Relaxed structures: Mo(110) on Al2O3(0001) (corundum structure)

The metal film is strained to fit the substrate, and the learned potential PET-MAD placed it. DFT then relaxed the substrate's upper half and the film's two nearest planes, with the rest of the film rigid.

The substrate's slab alone (32 Al and 48 O atoms), relaxed in r2SCAN+rVV10:
80
Lattice="0 8.2309 0 -9.5042 0 0 0 0 26.9291" pbc="T T F"
Al -4.754 2.741 5.5
Al -0.002 2.741 5.5
Al -7.13 6.857 5.5
Al -2.378 6.857 5.5
O -7.935 0.101 5.658
O -3.183 0.101 5.658
O -5.628 1.307 5.658
O -0.876 1.307 5.658
O -7.826 2.702 5.659
O -3.074 2.702 5.659
O -5.559 4.216 5.658
O -0.807 4.216 5.658
O -8.004 5.422 5.658
O -3.252 5.422 5.658
O -5.45 6.817 5.659
O -0.698 6.817 5.659
Al -7.13 4.114 6.536
Al -2.378 4.114 6.536
Al -4.754 8.229 6.536
Al -0.002 8.229 6.536
Al -7.13 1.37 6.803
Al -2.377 1.37 6.803
Al -4.754 5.486 6.803
Al -0.002 5.486 6.803
O -8.77 1.281 7.804
O -4.017 1.281 7.804
O -6.387 2.836 7.804
O -1.635 2.836 7.804
O -8.607 4.111 7.804
O -3.855 4.111 7.804
O -6.393 5.396 7.804
O -1.641 5.396 7.804
O -8.763 6.952 7.804
O -4.011 6.952 7.804
O -6.231 8.226 7.804
O -1.479 8.226 7.804
Al -4.752 2.744 8.661
Al 0 2.744 8.661
Al -7.128 6.859 8.661
Al -2.376 6.859 8.661
Al -4.753 -0.001 9.115
Al 0 -0.001 9.115
Al -7.129 4.115 9.115
Al -2.376 4.115 9.115
O -5.487 1.46 9.988
O -0.735 1.46 9.988
O -8.026 2.749 9.988
O -3.274 2.749 9.988
O -5.497 4.021 9.988
O -0.745 4.021 9.988
O -7.863 5.575 9.988
O -3.111 5.575 9.988
O -5.65 6.864 9.988
O -0.898 6.864 9.988
O -7.873 8.136 9.988
O -3.121 8.136 9.988
Al -7.129 1.371 10.989
Al -2.377 1.371 10.989
Al -4.753 5.486 10.989
Al -0.001 5.486 10.989
Al -4.753 2.743 11.26
Al -0.001 2.743 11.26
Al -7.129 6.858 11.26
Al -2.377 6.858 11.26
O -6.434 0.039 12.133
O -1.681 0.039 12.133
O -8.63 1.434 12.133
O -3.878 1.434 12.133
O -6.324 2.639 12.133
O -1.572 2.639 12.133
O -8.81 4.155 12.133
O -4.058 4.155 12.133
O -6.254 5.549 12.133
O -1.502 5.549 12.133
O -8.7 6.754 12.133
O -3.948 6.754 12.133
Al -7.129 4.114 12.281
Al -2.377 4.114 12.281
Al -4.753 8.23 12.281
Al -0.001 8.23 12.281

The strained film alone (44 Mo atoms), relaxed in r2SCAN+rVV10:
44
Lattice="0 8.2309 0 -9.5042 0 0 0 0 26.9291" pbc="T T F"
Mo -8.149 0.02 14.695
Mo -5.557 0.769 14.695
Mo -2.965 1.517 14.695
Mo -0.372 2.265 14.695
Mo -7.285 3.014 14.695
Mo -4.693 3.762 14.695
Mo -2.1 4.51 14.695
Mo -9.013 5.258 14.695
Mo -6.421 6.006 14.695
Mo -3.829 6.755 14.695
Mo -1.236 7.503 14.695
Mo -3.398 0.019 16.793
Mo -0.806 0.767 16.793
Mo -7.718 1.515 16.793
Mo -5.126 2.263 16.793
Mo -2.534 3.012 16.793
Mo -9.446 3.76 16.793
Mo -6.854 4.508 16.793
Mo -4.262 5.257 16.793
Mo -1.67 6.005 16.793
Mo -8.582 6.753 16.793
Mo -5.99 7.501 16.793
Mo -8.149 0.02 19
Mo -5.558 0.768 19
Mo -2.965 1.516 19
Mo -0.373 2.264 19
Mo -7.285 3.013 19
Mo -4.694 3.761 19
Mo -2.101 4.509 19
Mo -9.014 5.257 19
Mo -6.421 6.006 19
Mo -3.829 6.754 19
Mo -1.237 7.502 19
Mo -3.397 0.02 21.223
Mo -0.805 0.768 21.223
Mo -7.718 1.516 21.223
Mo -5.125 2.264 21.223
Mo -2.534 3.013 21.223
Mo -9.446 3.761 21.223
Mo -6.854 4.509 21.223
Mo -4.261 5.257 21.223
Mo -1.669 6.006 21.223
Mo -8.582 6.754 21.223
Mo -5.99 7.502 21.223
